Relaxed surfaces of CoB (Pnma)

Miller indices refer to the conventional cell with roughly a = 5.2 Å, b = 3.0 Å, c = 3.9 Å. A slab's termination, or an adsorbate's site, needn't be the most stable one. Unless it was free, the lattice is the bulk crystal's, which may come from another functional.

A (210) slab (24 B and 24 Co atoms), relaxed in r2SCAN:
48
Lattice="3.8815 0 0 0 7.9516 0 0 0 24.5364" pbc="T T F"
B 3.363 3.499 7.101
B 2.459 7.475 7.101
Co 2.469 1.601 7.279
Co 3.353 5.576 7.279
B 0.503 2.089 7.581
Co 1.443 3.94 7.601
B 1.438 6.065 7.581
Co 0.498 7.916 7.601
B 3.404 1.18 8.966
B 2.419 5.155 8.966
Co 3.375 3.268 9.134
Co 2.447 7.243 9.134
Co 1.431 1.653 9.544
Co 0.51 5.629 9.544
B 1.444 3.757 9.675
B 0.497 7.733 9.675
B 2.417 2.816 10.935
B 3.405 6.791 10.935
Co 3.39 0.955 11.078
Co 2.432 4.931 11.078
Co 0.488 3.293 11.5
Co 1.452 7.269 11.5
B 1.454 1.429 11.646
B 0.486 5.404 11.646
B 2.427 0.487 12.89
B 3.395 4.462 12.89
Co 2.429 2.598 13.037
Co 3.393 6.574 13.037
Co 0.492 0.96 13.458
Co 1.449 4.936 13.458
B 0.476 3.075 13.601
B 1.465 7.051 13.601
B 3.384 2.134 14.861
B 2.438 6.11 14.861
Co 2.45 0.262 14.992
Co 3.372 4.238 14.992
Co 1.434 2.623 15.403
Co 0.506 6.599 15.403
B 0.478 0.736 15.57
B 1.463 4.711 15.57
Co 3.384 1.951 16.936
Co 2.438 5.926 16.936
B 2.444 3.802 16.955
B 3.378 7.778 16.955
Co 1.412 0.315 17.257
Co 0.529 4.29 17.257
B 1.422 2.392 17.436
B 0.518 6.367 17.436

A (211) slab (24 B and 24 Co atoms), relaxed in r2SCAN:
48
Lattice="4.933 0 0 -1.1751 7.0076 0 0 0 23.6986" pbc="T T F"
B 0.808 1.848 7.221
Co 3.62 6.983 7.211
B 0.245 5.691 7.392
Co 2.506 3.127 7.535
Co 2.274 0.564 7.573
B 3.595 4.937 7.556
B 3.999 1.785 7.665
Co 0.069 3.605 7.927
Co 1.831 5.419 8.598
B 3.858 0.316 8.88
B 3.332 4.049 9.119
Co 0.631 1.484 9.235
B 1.596 3.403 9.295
Co -0.653 5.915 9.31
B 2.19 0.134 9.546
Co 3.124 2.048 9.696
Co -0.078 3.777 10.527
B 0.86 5.675 10.639
B 1.435 2.427 10.868
Co 2.539 6.884 10.924
Co 2.386 4.335 10.973
B -0.267 1.773 11.085
B -0.846 5.519 11.321
Co 1.255 0.404 11.466
Co 2.974 2.147 12.232
B 3.9 4.039 12.378
B 4.496 0.778 12.613
Co 0.668 5.223 12.726
B 2.794 0.124 12.83
Co 0.515 2.675 12.774
B 2.194 3.883 13.06
Co 3.132 5.781 13.172
Co 1.105 0.503 14.002
B 2.039 2.417 14.152
Co 3.707 3.644 14.388
B 1.458 6.155 14.403
Co 3.599 1.067 14.464
B -0.277 5.509 14.58
B 0.371 2.235 14.819
Co 1.223 4.139 15.1
Co 2.985 5.953 15.771
B 0.23 0.766 16.033
Co 1.955 1.987 16.125
B -0.541 4.621 16.143
Co 0.548 6.431 16.163
B 2.809 3.868 16.306
B 3.421 0.703 16.478
Co 4.367 2.575 16.487

A (111) slab (20 B and 20 Co atoms), relaxed in r2SCAN:
40
Lattice="4.933 0 0 1.879 5.6472 0 0 0 24.4646" pbc="T T F"
B 4.705 3.244 7.174
B 2.051 0.299 7.615
Co 3.672 1.572 7.587
Co 1.209 2.102 7.827
Co 3.037 4.074 7.964
B 0.304 0.294 8.089
Co 5.421 4.745 8.261
B 4.503 2.903 8.868
B 2.755 2.321 9.177
B 2.019 4.888 9.64
Co 1.829 0.451 9.656
Co 4.314 1.124 9.957
Co 1.098 3.066 10.191
B 5.252 4.945 10.38
Co 3.558 3.714 10.493
B 2.612 1.858 10.949
B 0.909 1.303 11.352
Co 1.839 5.106 11.793
B 5.082 3.88 11.89
Co 2.429 0.126 12.126
Co 4.151 2.023 12.338
B 3.376 3.916 12.574
Co 1.686 2.69 12.671
B 0.737 0.846 13.113
B 3.968 0.291 13.516
Co 4.9 4.082 13.971
B 3.206 2.851 14.084
Co 2.428 4.73 14.274
Co 2.265 1.024 14.508
Co 4.751 1.698 14.808
B 1.507 2.908 14.825
B 5.703 5.475 15.287
B 3.955 4.893 15.596
Co 3.037 3.051 16.204
B 1.342 1.855 16.376
Co 5.421 3.722 16.501
Co 0.437 0.047 16.638
B 4.529 1.85 16.849
Co 2.907 0.577 16.878
B 3.753 4.553 17.291

A (102) slab (24 B and 24 Co atoms), relaxed in r2SCAN:
48
Lattice="3.0445 0 0 0 10.9396 0 0 0 23.8832" pbc="T T F"
B 0.761 3.392 7.149
B 0.761 0.78 7.188
Co 0.761 5.454 7.268
Co 0.761 8.132 7.369
Co 2.283 2.028 7.579
B 2.283 4.072 7.572
Co 2.283 10.429 7.55
B 2.283 6.872 7.702
B 0.761 6.811 8.811
B 0.761 9.582 8.771
Co 0.761 3.415 9.134
Co 0.761 0.681 9.168
Co 2.283 5.493 9.322
Co 2.283 8.236 9.326
B 2.283 2.067 9.644
B 2.283 10.26 9.6
B 0.761 4.832 10.626
B 0.761 2.073 10.672
Co 0.761 6.872 10.897
Co 0.761 9.574 10.885
Co 2.283 0.691 11.196
Co 2.283 3.447 11.164
B 2.283 5.495 11.405
B 2.283 8.209 11.423
B 0.761 0.014 12.478
B 0.761 8.239 12.46
Co 0.761 2.061 12.719
Co 0.761 4.817 12.688
Co 2.283 6.874 12.999
Co 2.283 9.576 12.986
B 2.283 3.436 13.212
B 2.283 0.677 13.257
B 0.761 3.441 14.239
B 0.761 6.188 14.284
Co 0.761 0.016 14.561
Co 0.761 8.212 14.557
Co 2.283 2.094 14.749
Co 2.283 4.827 14.715
B 2.283 6.867 15.112
B 2.283 9.637 15.072
B 0.761 9.577 16.182
B 0.761 1.436 16.312
Co 0.761 3.481 16.305
Co 0.761 6.02 16.333
Co 2.283 8.316 16.515
Co 2.283 0.055 16.615
B 2.283 2.116 16.735
B 2.283 4.729 16.695

A (203) slab (36 B and 36 Co atoms), relaxed in r2SCAN:
72
Lattice="3.0445 0 0 0 17.194 0 0 0 24.4753" pbc="T T F"
Co 0.761 14.665 7.239
Co 0.761 11.967 7.346
B 0.761 9.907 7.397
B 0.761 7.349 7.716
B 2.283 10.642 7.723
B 2.283 13.46 7.652
Co 2.283 8.622 7.981
Co 2.283 6.106 8.216
Co 0.761 3.817 8.284
B 0.761 16.303 8.392
Co 0.761 1.157 8.477
B 2.283 2.609 8.747
B 0.761 13.491 8.744
B 2.283 17.078 8.973
Co 2.283 15.058 9.091
Co 0.761 10.162 9.373
Co 2.283 12.252 9.365
B 0.761 5.398 9.52
Co 0.761 7.461 9.7
B 0.761 2.654 9.864
B 2.283 8.891 10.025
Co 2.283 4.114 10.223
B 2.283 6.156 10.27
Co 2.283 1.391 10.516
Co 0.761 16.49 10.482
B 0.761 11.738 10.72
Co 0.761 13.801 10.778
B 0.761 9.005 11.047
B 2.283 15.207 11.157
Co 2.283 10.427 11.393
B 2.283 12.487 11.426
Co 0.761 5.607 11.62
Co 2.283 7.688 11.709
B 0.761 0.853 11.886
Co 0.761 2.908 11.928
B 0.761 15.337 12.178
B 2.283 4.304 12.297
Co 2.283 16.732 12.547
B 2.283 1.593 12.59
Co 0.761 11.953 12.767
Co 2.283 14.034 12.855
B 0.761 7.153 13.05
Co 0.761 9.214 13.082
B 0.761 4.434 13.319
B 2.283 10.635 13.429
Co 2.283 5.84 13.697
B 2.283 7.903 13.755
Co 0.761 1.056 13.959
Co 2.283 3.151 13.993
B 0.761 13.485 14.205
Co 0.761 15.527 14.253
B 0.761 10.749 14.45
B 2.283 16.987 14.612
Co 2.283 12.18 14.776
B 2.283 14.242 14.956
Co 0.761 7.389 15.11
Co 2.283 9.479 15.103
Co 0.761 4.582 15.384
B 0.761 2.563 15.502
B 2.283 6.15 15.731
B 0.761 17.032 15.728
Co 2.283 1.29 15.998
B 2.283 3.338 16.083
Co 2.283 15.824 16.192
Co 0.761 13.535 16.259
Co 0.761 11.019 16.494
B 0.761 6.181 16.824
B 0.761 8.999 16.752
B 2.283 12.292 16.759
Co 2.283 7.674 17.13
B 2.283 9.734 17.078
Co 2.283 4.976 17.237

A (103) slab (36 B and 36 Co atoms), relaxed in r2SCAN:
72
Lattice="3.0445 0 0 0 15.8252 0 0 0 25.1589" pbc="T T F"
Co 0.761 14.98 7.18
Co 0.761 1.861 7.414
B 2.283 0.577 7.584
B 0.761 5.439 7.638
B 2.283 13.655 7.565
Co 2.283 4.123 7.857
B 0.761 8.063 7.884
Co 2.283 6.644 8.159
Co 0.761 10.103 8.218
B 2.283 8.683 8.371
Co 0.761 12.868 8.528
B 0.761 0.415 8.727
B 2.283 11.421 8.838
B 0.761 3.147 8.973
Co 2.283 14.887 9.129
Co 2.283 1.751 9.374
Co 0.761 5.126 9.594
B 2.283 3.726 9.877
Co 0.761 7.831 9.858
B 0.761 11.309 9.864
B 2.283 6.441 10.218
Co 2.283 9.871 10.271
B 0.761 14.008 10.279
Co 2.283 12.564 10.601
Co 0.761 0.201 10.801
Co 0.761 2.9 11.076
B 2.283 14.573 11.138
B 0.761 6.33 11.246
B 2.283 1.48 11.455
B 0.761 9.079 11.486
Co 2.283 4.903 11.616
Co 2.283 7.638 11.879
Co 0.761 11.066 11.99
B 2.283 9.646 12.339
Co 0.761 13.765 12.317
B 0.761 1.392 12.485
B 2.283 12.331 12.674
B 0.761 4.077 12.82
Co 2.283 15.783 12.842
Co 2.283 2.657 13.168
Co 0.761 6.085 13.28
Co 0.761 8.82 13.543
B 2.283 4.644 13.673
B 0.761 12.244 13.703
B 2.283 7.394 13.913
B 0.761 14.975 14.02
Co 2.283 10.823 14.083
Co 2.283 13.522 14.358
Co 0.761 1.159 14.558
Co 0.761 3.853 14.888
B 0.761 7.282 14.941
B 2.283 15.541 14.88
B 2.283 2.414 15.295
Co 2.283 5.893 15.3
B 0.761 9.997 15.282
Co 2.283 8.597 15.565
Co 0.761 11.972 15.785
Co 0.761 14.662 16.03
B 2.283 10.577 16.186
B 0.761 2.302 16.321
B 2.283 13.309 16.432
Co 2.283 0.855 16.631
B 0.761 5.041 16.788
Co 2.283 3.62 16.941
Co 0.761 7.079 17
B 2.283 5.661 17.275
Co 0.761 9.601 17.302
B 2.283 8.285 17.521
B 0.761 0.068 17.594
B 0.761 13.146 17.575
Co 2.283 11.863 17.744
Co 2.283 14.569 17.979

A (101) slab (16 B and 16 Co atoms), relaxed in r2SCAN:
32
Lattice="3.0445 0 0 0 6.4201 0 0 0 26.0802" pbc="T T F"
Co 0.761 4.502 7.237
Co 0.761 1.899 7.837
B 2.283 3.408 7.86
B 0.761 6.298 8.104
B 2.283 0.741 8.526
B 0.761 3.628 8.945
Co 2.283 5.197 9.011
Co 2.283 2.505 9.78
Co 0.761 0.438 10.118
Co 0.761 4.263 10.898
B 2.283 5.713 11.013
B 0.761 2.223 11.204
B 2.283 3.08 11.77
B 0.761 6.024 11.99
Co 2.283 1.047 12.099
Co 2.283 4.852 12.888
Co 0.761 2.807 13.192
Co 0.761 0.193 13.981
B 2.283 1.636 14.09
B 0.761 4.58 14.31
B 2.283 5.437 14.876
B 0.761 1.946 15.067
Co 2.283 3.396 15.182
Co 2.283 0.802 15.962
Co 0.761 5.155 16.3
Co 0.761 2.463 17.069
B 2.283 4.032 17.135
B 0.761 0.498 17.555
B 2.283 1.361 17.976
B 0.761 4.252 18.22
Co 2.283 5.761 18.243
Co 2.283 3.158 18.843

A (112) slab (28 B and 28 Co atoms), relaxed in r2SCAN:
56
Lattice="5.9516 0 0 2.8368 6.5146 0 0 0 23.9398" pbc="T T F"
Co 6.175 0.848 7.19
Co 6.751 5.823 7.196
B 3.049 2.758 7.307
B 5.358 4.418 7.31
B 4.711 6.05 7.339
B 4.214 1.231 7.368
Co 7.068 3.257 7.587
Co 3.234 4.738 7.562
Co 2.494 1.213 8.411
Co 4.706 2.87 8.411
B 7.445 4.871 8.786
B 3.695 6.44 8.797
B 6.41 1.767 8.884
B 2.61 3.366 8.929
Co 4.803 0.431 9.208
Co 5.359 5.273 9.19
Co 6.838 3.389 10.131
Co 3.065 4.992 10.146
B 5.296 2.069 10.344
B 3.079 0.415 10.362
B 4.775 3.814 10.453
B 6.974 5.456 10.463
Co 1.041 0.877 10.659
Co 3.238 2.466 10.651
Co 4.644 0.595 11.723
Co 5.279 5.49 11.706
B 1.533 2.535 11.916
B 3.718 4.155 11.915
B 2.583 1.032 12.023
B 3.235 5.927 12.024
Co 5.423 2.972 12.216
Co 7.626 4.591 12.234
Co 0.878 1.101 13.289
Co 3.075 2.69 13.281
B 5.931 4.626 13.476
B 8.13 6.267 13.487
B 4.772 1.498 13.596
B 6.988 3.152 13.578
Co 3.229 0.178 13.808
Co 3.888 5.09 13.794
Co 5.265 3.136 14.731
Co 7.545 4.808 14.75
B 1.506 0.201 15.011
B 3.658 1.8 15.056
B 3.258 3.641 15.143
B 5.46 5.211 15.153
Co 5.361 0.697 15.529
Co 1.622 2.354 15.528
Co 3 0.31 16.353
Co 3.719 5.343 16.378
B 1.067 0.809 16.633
B 5.854 2.336 16.572
B 2.242 4.031 16.601
B 7.546 5.664 16.63
Co 6.154 4.258 16.743
Co 3.893 2.719 16.75

A (110) slab (16 B and 16 Co atoms), relaxed in r2SCAN:
32
Lattice="3.8815 0 0 0 5.9516 0 0 0 24.1028" pbc="T T F"
Co 2.387 0.136 7.228
B 0.443 0.718 7.44
B 2.444 4.168 7.625
Co 0.473 4.726 8.043
Co 3.375 2.44 8.284
B 1.464 3.022 8.541
B 3.348 0.414 8.905
Co 1.414 1.051 9.246
Co 2.429 4.613 9.676
B 0.478 5.26 10.023
B 2.432 2.583 10.135
Co 0.498 3.231 10.528
Co 3.384 0.884 10.935
B 1.454 1.527 11.307
B 3.396 4.795 11.507
Co 1.443 5.431 11.89
Co 2.439 3.08 12.213
B 0.485 3.715 12.596
B 2.428 1.032 12.796
Co 0.497 1.675 13.168
Co 3.383 5.28 13.575
B 1.449 5.928 13.968
B 3.403 3.25 14.08
Co 1.453 3.897 14.427
Co 2.467 1.508 14.857
B 0.533 2.144 15.198
B 2.418 5.489 15.561
Co 0.506 0.119 15.818
Co 3.408 3.784 16.06
B 1.437 4.342 16.477
B 3.438 1.841 16.663
Co 1.494 2.423 16.875

A (213) slab (40 B and 40 Co atoms), relaxed in r2SCAN:
80
Lattice="7.1054 0 0 -1.0716 7.8791 0 0 0 24.3358" pbc="T T F"
Co 5 1.446 7.198
B 4.71 3.402 7.213
Co 2.741 2.77 7.39
B 1.01 3.696 7.353
B 2.25 4.871 7.466
Co 0.357 5.549 7.495
B 5.586 5.029 7.575
Co 5.153 6.993 7.742
B 3.371 0.894 8.133
Co 2.642 6.764 8.102
B 6.696 1.07 8.192
Co 1.457 0.234 8.309
B 1.007 2.204 8.279
Co 6.383 3.295 8.278
Co 3.902 4.614 8.567
B 4.275 2.464 8.678
B 0.974 6.268 9.243
Co 1.429 4.162 9.276
B 4.251 6.49 9.403
Co 4.961 0.649 9.51
Co 6.096 5.54 9.525
B 5.748 7.633 9.508
B 1.912 7.816 9.667
Co 2.616 1.983 9.784
Co 0.091 1.707 10.179
B -0.301 3.758 10.344
Co 4.849 3.044 10.505
B 2.999 3.933 10.499
B 4.4 5.104 10.611
Co 2.569 6.028 10.563
B 0.613 5.287 10.764
Co 0.211 7.386 10.826
Co 4.813 7.016 11.34
B 5.489 1.226 11.414
Co 3.527 0.475 11.637
B 1.686 1.414 11.565
B 3.116 2.554 11.7
Co 1.27 3.472 11.673
B 6.435 2.741 11.818
Co 6.014 4.822 11.939
Co 3.516 4.499 12.396
B 3.095 6.58 12.518
B -0.691 6.767 12.635
Co -0.03 0.967 12.699
Co 1.154 5.849 12.663
B 1.81 0.028 12.771
B 5.113 0.216 12.921
Co 4.717 2.305 12.996
Co 2.213 1.935 13.51
B 1.812 4.034 13.572
B 5.13 4.217 13.724
Co -0.144 3.293 13.773
B -0.575 5.388 13.837
Co 4.681 6.277 13.831
B 2.725 5.563 13.992
Co 2.334 7.614 14.156
Co -0.192 7.338 14.551
B 0.513 1.505 14.669
Co 5.641 0.793 14.826
B 3.782 1.688 14.828
Co 3.434 3.781 14.811
B 5.279 2.831 14.933
B 1.45 3.053 15.093
Co 0.995 5.159 15.06
B 5.255 6.857 15.657
Co 5.628 4.707 15.769
Co 2.039 1.208 16.027
B 3.906 0.372 16.143
Co 3.147 6.026 16.058
B 1.418 7.117 16.057
B 0.126 0.548 16.203
Co -0.218 2.557 16.234
Co 4.377 2.328 16.594
Co 2.067 3.772 16.841
B 3.944 4.292 16.761
B 0.175 4.45 16.869
Co -0.317 6.551 16.946
B 1.415 5.625 16.983
B 4.82 5.919 17.123
Co 4.53 7.875 17.137

A (203) slab (36 B and 36 Co atoms), relaxed in r2SCAN with the first 28 atoms held:
72
Lattice="3.0445 0 0 0 17.194 0 0 0 24.2242" pbc="T T F"
Co 2.283 4.09 10.233
B 2.283 6.153 10.288
Co 2.283 1.379 10.539
Co 0.761 16.509 10.473
B 0.761 11.735 10.724
Co 0.761 13.799 10.779
B 0.761 9.016 11.014
B 2.283 15.188 11.153
Co 2.283 10.405 11.387
B 2.283 12.468 11.442
Co 0.761 5.631 11.628
Co 2.283 7.694 11.693
B 0.761 0.857 11.879
Co 0.761 2.92 11.934
B 0.761 15.332 12.168
B 2.283 4.309 12.307
Co 2.283 16.721 12.541
B 2.283 1.59 12.596
Co 0.761 11.946 12.782
Co 2.283 14.01 12.848
B 0.761 7.172 13.033
Co 0.761 9.236 13.088
B 0.761 4.453 13.323
B 2.283 10.625 13.462
Co 2.283 5.842 13.696
B 2.283 7.905 13.751
Co 0.761 1.068 13.937
Co 2.283 3.131 14.002
Co 0.761 14.595 7.148
Co 2.283 16.655 7.194
Co 0.761 11.972 7.325
B 0.761 9.913 7.387
B 2.283 13.398 7.628
B 0.761 7.321 7.711
B 2.283 10.634 7.744
Co 2.283 8.611 7.959
Co 2.283 6.097 8.223
Co 0.761 3.84 8.28
B 0.761 16.292 8.357
Co 0.761 1.169 8.512
B 2.283 2.599 8.746
B 0.761 13.482 8.739
Co 2.283 14.951 9.079
B 2.283 17.063 9.12
Co 0.761 10.169 9.353
Co 2.283 12.227 9.376
B 0.761 5.396 9.536
Co 0.761 7.461 9.687
B 0.761 2.661 9.863
B 2.283 8.885 10.006
B 0.761 13.479 14.207
Co 0.761 15.521 14.245
B 0.761 10.749 14.473
B 2.283 16.998 14.594
Co 2.283 12.172 14.796
B 2.283 14.242 14.95
Co 0.761 7.416 15.045
Co 2.283 9.472 15.116
Co 0.761 4.646 15.429
B 0.761 2.62 15.583
B 0.761 17.052 15.706
Co 2.283 1.302 16
B 2.283 3.379 15.951
B 2.283 5.863 16.012
Co 2.283 15.841 16.176
Co 0.761 13.535 16.265
Co 0.761 11.007 16.527
B 0.761 6.274 16.678
B 0.761 8.969 16.737
B 2.283 12.297 16.769
Co 2.283 7.604 17.09
B 2.283 9.66 17.092

A (310) slab (28 B and 28 Co atoms), relaxed in r2SCAN:
56
Lattice="3.8815 0 0 0 10.4677 0 0 0 24.8874" pbc="T T F"
B 3.36 0.967 7.355
Co 3.351 2.843 7.676
Co 1.439 1.155 7.751
B 2.438 4.647 7.868
B 1.427 3.169 8.046
Co 2.471 6.579 8.423
Co 0.502 4.946 8.464
B 3.383 8.412 8.543
B 0.508 6.981 8.821
Co 3.417 10.361 8.903
Co 1.456 8.777 9.149
B 2.453 1.937 9.26
B 1.474 0.353 9.586
Co 2.449 3.94 9.811
Co 0.5 2.276 9.928
B 3.397 5.841 10.016
B 0.498 4.316 10.443
Co 3.376 7.865 10.547
Co 1.431 6.182 10.66
B 2.42 9.734 10.713
Co 2.42 1.288 11.245
B 1.442 8.233 11.156
Co 0.483 10.103 11.345
B 3.404 3.162 11.514
B 0.478 1.663 11.919
Co 3.394 5.207 12.023
Co 1.458 3.517 12.147
B 2.42 7.076 12.225
B 1.462 5.574 12.663
Co 2.423 9.133 12.74
Co 0.487 7.443 12.865
B 3.404 0.519 12.968
B 0.478 9.488 13.374
Co 3.398 2.547 13.543
Co 1.461 0.894 13.643
B 2.439 4.417 13.732
B 1.461 2.916 14.175
Co 2.45 6.468 14.227
Co 0.506 4.785 14.34
B 3.383 8.334 14.445
B 0.485 6.809 14.872
Co 3.381 10.374 14.959
Co 1.433 8.71 15.076
B 2.408 1.829 15.301
B 1.429 0.245 15.627
Co 2.426 3.873 15.738
Co 0.465 2.289 15.984
B 3.373 5.669 16.067
B 0.499 4.238 16.344
Co 3.379 7.704 16.423
Co 1.41 6.071 16.465
B 2.455 9.481 16.842
B 1.443 8.003 17.02
Co 2.443 1.027 17.137
Co 0.531 9.807 17.211
B 0.522 1.215 17.532
